Relaxed surfaces of CoAl6 (Cmcm)

Miller indices refer to the conventional cell with roughly a = 7.4 Å, b = 6.5 Å, c = 8.7 Å. A slab's termination, or an adsorbate's site, needn't be the most stable one. Unless it was free, the lattice is the bulk crystal's, which may come from another functional.

A (111) slab (36 Al and 6 Co atoms), relaxed in r2SCAN:
42
Lattice="4.8841 0 0 0.7132 9.9461 0 0 0 25.5334" pbc="T T F"
Al 2.724 2.823 7.226
Al 4.099 7.162 7.182
Al 2.78 9.651 7.179
Al 5.165 4.464 7.354
Al 0.269 1.717 7.469
Co 5.132 9.36 7.822
Al 1.588 7.472 8.318
Al 2.751 5.202 8.434
Al 3.345 1.019 9.339
Co 3.983 3.419 9.46
Al 4.07 8.209 9.747
Al 1.592 9.779 9.664
Al 1.504 2.986 9.804
Al 5.208 5.612 9.862
Al 3.04 4.88 11.226
Al 1.899 7.402 11.227
Al 2.01 0.795 11.711
Al 4.471 2.367 11.661
Co 4.273 7.035 11.898
Al 5.188 9.492 12.033
Al 0.645 5.085 12.508
Al 2.1 3.071 13.025
Al 3.154 8.61 13.5
Co 3.355 1.12 13.635
Al 0.734 7.361 13.822
Al 3.158 5.789 13.872
Al 0.845 0.754 14.307
Al 4.589 3.276 14.307
Al 2.42 2.544 15.671
Al 1.241 5.17 15.73
Al 4.272 9.893 15.786
Al 1.865 8.323 15.87
Co 3.646 4.737 16.074
Al 4.284 7.137 16.194
Al 4.877 2.953 17.1
Al 1.156 0.684 17.215
Co 3.21 8.742 17.712
Al 2.475 6.439 18.064
Al 2.464 3.692 18.179
Al 4.904 5.333 18.307
Al 3.529 0.994 18.352
Al 0.677 8.451 18.355

A (100) slab (36 Al and 6 Co atoms), relaxed in r2SCAN:
42
Lattice="6.383 0 0 0 8.6936 0 0 0 24.0974" pbc="T T F"
Al 0 0 7.013
Al 0 4.347 7.013
Al 4.649 2.173 7.11
Al 1.734 6.52 7.11
Al 2.3 0.888 8.087
Al 2.3 3.458 8.087
Al 4.083 5.235 8.087
Al 4.083 7.805 8.087
Co 0.315 2.173 8.512
Co 6.068 6.52 8.512
Al 0 0 9.639
Al 0 4.347 9.639
Al 4.556 2.173 9.752
Al 1.826 6.52 9.752
Al 3.191 0 10.692
Al 1.381 2.173 10.681
Al 3.191 4.347 10.692
Al 5.002 6.52 10.681
Al 5.446 0.848 12.049
Co 3.448 2.173 12.049
Al 5.446 3.499 12.049
Al 0.937 5.195 12.049
Co 2.935 6.52 12.049
Al 0.937 7.845 12.049
Al 3.191 0 13.406
Al 1.381 2.173 13.416
Al 3.191 4.347 13.406
Al 5.002 6.52 13.416
Al 4.556 2.173 14.346
Al 1.826 6.52 14.346
Al 0 0 14.459
Al 0 4.347 14.459
Co 0.315 2.173 15.585
Co 6.068 6.52 15.585
Al 2.3 0.888 16.011
Al 2.3 3.458 16.011
Al 4.083 5.235 16.011
Al 4.083 7.805 16.011
Al 4.649 2.173 16.987
Al 1.734 6.52 16.987
Al 0 0 17.084
Al 0 4.347 17.084

A (101) slab (48 Al and 8 Co atoms), relaxed in r2SCAN:
56
Lattice="6.383 0 0 0 11.4129 0 0 0 24.5125" pbc="T T F"
Al 1.929 0.863 6.999
Al 5.344 4.816 7.024
Al 1.263 6.569 6.999
Al 4.23 10.523 7.024
Al 2.902 3.442 7.449
Al 0.29 9.149 7.449
Al 0.102 2.564 8.075
Al 3.089 8.271 8.075
Co 6.251 0.046 8.186
Co 3.324 5.753 8.186
Al 4.172 1.216 8.563
Al 5.402 6.922 8.563
Al 1.188 4.926 9.09
Al 2.004 10.633 9.09
Al 4.573 4.164 9.641
Al 5.002 9.871 9.641
Al 2.226 2.348 9.928
Al 0.965 8.054 9.928
Al 6.195 1.011 10.392
Al 3.38 6.718 10.392
Co 0.262 3.468 10.896
Co 2.93 9.175 10.896
Al 3.373 0.257 11.228
Al 6.201 5.963 11.228
Al 2.333 4.461 11.575
Al 0.859 10.167 11.575
Al 4.546 2.731 11.971
Al 5.028 8.438 11.971
Al 1.355 1.847 12.542
Al 1.837 7.554 12.542
Al 5.524 0.118 12.937
Al 4.05 5.824 12.937
Al 0.181 4.322 13.285
Al 3.01 10.028 13.285
Co 3.453 1.111 13.617
Co 6.121 6.817 13.617
Al 3.003 3.568 14.121
Al 0.188 9.274 14.121
Al 5.418 2.231 14.585
Al 4.157 7.938 14.585
Al 1.381 0.414 14.871
Al 1.81 6.121 14.871
Al 5.195 5.359 15.422
Al 4.379 11.065 15.422
Al 0.981 3.363 15.95
Al 2.211 9.069 15.95
Co 3.059 4.532 16.327
Co 0.132 10.239 16.327
Al 3.294 2.014 16.438
Al 6.281 7.721 16.438
Al 6.093 1.136 17.063
Al 3.481 6.843 17.063
Al 5.12 3.716 17.514
Al 1.039 5.469 17.489
Al 4.454 9.422 17.514
Al 2.153 11.175 17.489

A (110) slab (36 Al and 6 Co atoms), relaxed in r2SCAN:
42
Lattice="4.8841 0 0 0 8.6936 0 0 0 28.7478" pbc="T T F"
Al 0.13 6.52 7.179
Al 2.64 5.159 7.67
Al 2.64 7.882 7.67
Al 0.208 0.143 8.533
Al 0.208 4.204 8.533
Al 1.994 2.173 9.022
Co 3.897 6.52 9.498
Co 4.327 2.173 9.789
Al 1.44 6.52 9.858
Al 3.161 4.364 10.348
Al 3.161 8.677 10.348
Al 0.758 0.842 11.23
Al 0.758 3.505 11.23
Al 4.446 6.52 11.838
Al 3.273 2.173 12.072
Al 2.012 5.214 12.647
Al 2.012 7.826 12.647
Al 4.472 0.002 13.527
Al 4.472 4.345 13.527
Al 1.211 2.173 13.809
Co 3.32 6.52 14.185
Co 3.596 2.173 14.563
Al 0.82 6.52 14.939
Al 2.444 4.348 15.221
Al 2.444 8.692 15.221
Al 0.019 0.867 16.101
Al 0.019 3.48 16.101
Al 3.643 6.52 16.676
Al 2.469 2.173 16.91
Al 1.273 5.188 17.518
Al 1.273 7.852 17.518
Al 3.754 0.017 18.4
Al 3.754 4.33 18.4
Al 0.591 2.173 18.89
Co 2.588 6.52 18.959
Co 3.018 2.173 19.249
Al 0.038 6.52 19.725
Al 1.824 4.49 20.215
Al 1.824 8.551 20.215
Al 4.276 0.812 21.078
Al 4.276 3.535 21.078
Al 1.902 2.173 21.569

A (201) slab (36 Al and 6 Co atoms), relaxed in r2SCAN:
42
Lattice="6.383 0 0 -3.1915 9.4471 0 0 0 24.9948" pbc="T T F"
Al 1.397 8.891 7.21
Al -0.891 7.225 7.633
Al 0.018 1.429 7.883
Al 2.912 6.025 8.406
Al 2.308 0.218 8.461
Co 3.451 8.411 8.468
Al 1.865 3.317 8.642
Al 4.189 1.728 9.292
Al 0.151 5.375 9.303
Al 1.261 7.893 9.594
Co -0.225 2.977 10.004
Al 4.129 4.245 10.023
Al 0.224 0.517 10.312
Al -1.771 7.334 10.307
Al 2.261 5.735 11.129
Al 3.034 0.126 11.266
Al 1.846 2.718 11.274
Co 0.263 7.06 11.72
Al -0.263 4.62 11.937
Al 5.021 2.056 12.011
Al 2.33 8.225 12.074
Al 0.862 0.54 12.921
Al -1.83 6.71 12.984
Al 3.455 4.146 13.057
Co 2.928 1.706 13.275
Al 1.345 6.048 13.72
Al 0.157 8.64 13.729
Al 0.931 3.031 13.866
Al 4.962 1.432 14.687
Al 2.968 8.249 14.682
Al -0.937 4.521 14.971
Co 3.417 5.789 14.991
Al 1.931 0.873 15.401
Al 3.04 3.391 15.691
Al -0.998 7.038 15.702
Al 1.326 5.449 16.353
Co 6.124 0.355 16.526
Al 0.884 8.548 16.534
Al 0.279 2.741 16.589
Al 3.173 7.337 17.112
Al 4.082 1.541 17.362
Al -1.397 9.322 17.785

A (221) slab (60 Al and 10 Co atoms), relaxed in r2SCAN:
70
Lattice="4.8841 0 0 0.7132 18.046 0 0 0 27.0463" pbc="T T F"
Al 5.09 5.562 7.185
Al 2.703 4.129 7.31
Al 0.265 2.96 7.846
Al 2.713 6.76 7.931
Al 2.019 0.89 7.961
Al 4.059 16.532 8.564
Co 4.38 0.775 8.651
Al 5.168 7.469 9.081
Al 5.086 13.94 9.297
Co 3.956 4.999 9.418
Al 2.616 12.283 9.59
Al 1.553 17.112 9.59
Al 3.238 2.698 9.693
Al 1.493 4.885 9.743
Al 2.029 9.349 10.119
Al 5.037 11.324 10.114
Al 2.671 14.887 10.194
Al 0.806 1.638 10.361
Al 3.141 6.877 10.703
Al 3.319 0.153 10.8
Co 4.354 9.072 10.866
Al 5.118 15.634 11.468
Co 3.913 13.384 11.592
Al 4.52 4.472 11.714
Al 0.729 7.329 11.822
Al 2.06 3.023 12.095
Al 3.3 11.013 12.115
Al 1.434 13.029 12.075
Al 1.852 17.65 12.394
Al 0.854 9.884 12.61
Al 4.52 1.853 12.768
Al 2.162 5.528 12.884
Al 3.271 8.343 13.049
Al 2.986 15.205 13.002
Co 4.224 17.478 13.135
Co 3.405 3.769 13.912
Al 4.643 6.043 14.044
Al 4.358 12.904 13.997
Al 5.467 15.719 14.162
Al 2.395 1.348 14.278
Al 1.891 11.363 14.436
Al 0.893 3.597 14.652
Al 4.328 10.235 14.931
Al 4.856 0.178 14.951
Al 1.311 8.219 14.972
Al 2.015 13.918 15.224
Al 3.109 16.776 15.332
Co 3.715 7.863 15.454
Al 2.51 5.614 15.578
Al 3.596 3.048 16.246
Co 3.274 12.175 16.181
Al 4.488 14.371 16.343
Al 1.225 1.563 16.685
Al 4.958 6.36 16.853
Al 2.591 9.923 16.932
Al 0.716 11.898 16.927
Al 1.251 16.363 17.303
Al 3.677 0.503 17.354
Al 1.191 4.135 17.456
Al 5.013 8.964 17.456
Co 3.673 16.248 17.628
Al 2.542 7.308 17.749
Al 2.46 13.778 17.965
Co 2.536 2.427 18.396
Al 3.569 4.715 18.483
Al 4.896 2.312 19.085
Al 4.916 14.487 19.115
Al 1.766 0.241 19.2
Al 4.925 17.119 19.736
Al 2.539 15.685 19.861

A (112) slab (48 Al and 8 Co atoms), relaxed in r2SCAN:
56
Lattice="4.8841 0 0 1.4264 12.9985 0 0 0 27.9441" pbc="T T F"
Al 0.361 2.549 7.566
Al 4.735 9.143 7.84
Al 4.11 5.133 8.117
Al 5.217 11.669 8.218
Al 2.803 2.743 8.363
Al 2.72 7.61 8.774
Co 4.108 0.906 9.141
Al 1.635 0.291 9.154
Al 1.644 5.05 9.17
Co 5.163 7.145 9.311
Al 3.455 10.567 10.036
Al 0.355 2.85 10.19
Al 1.087 9.437 10.154
Al 4.075 5.353 10.837
Al 5.983 12.13 10.776
Al 3.051 1.736 11.139
Al 1.601 6.804 11.212
Al 4.031 8.096 11.325
Al 1.921 4.091 12.007
Al 3.53 12.341 12.055
Co 4.771 10.313 12.283
Al 0.67 1.45 12.458
Co 4.29 3.529 12.517
Al 2.292 9.777 12.59
Al 5.171 5.799 13.393
Al 2.71 7.071 13.493
Al 5.986 12.16 13.477
Al 3.174 1.67 13.928
Al 5.168 8.589 14.016
Al 0.747 3.188 14.451
Al 3.783 11.097 14.467
Al 3.171 4.46 14.551
Al 1.166 0.482 15.354
Co 4.051 6.73 15.427
Al 2.788 8.809 15.486
Co 4.998 12.944 15.662
Al 1.536 6.168 15.937
Al 1.354 10.917 15.889
Al 4.311 2.163 16.619
Al 1.857 3.454 16.732
Al 5.291 8.523 16.806
Al 4.266 4.906 17.107
Al 3.785 11.128 17.168
Al 2.37 0.822 17.79
Al 3.102 7.409 17.754
Al 1.429 12.691 17.908
Co 3.179 3.114 18.633
Al 1.814 5.209 18.774
Co 4.234 9.353 18.803
Al 1.823 9.968 18.79
Al 0.738 2.649 19.171
Al 5.538 7.516 19.581
Al 4.552 11.588 19.727
Al 4.232 5.126 19.827
Al 3.607 1.116 20.104
Al 3.096 7.71 20.378
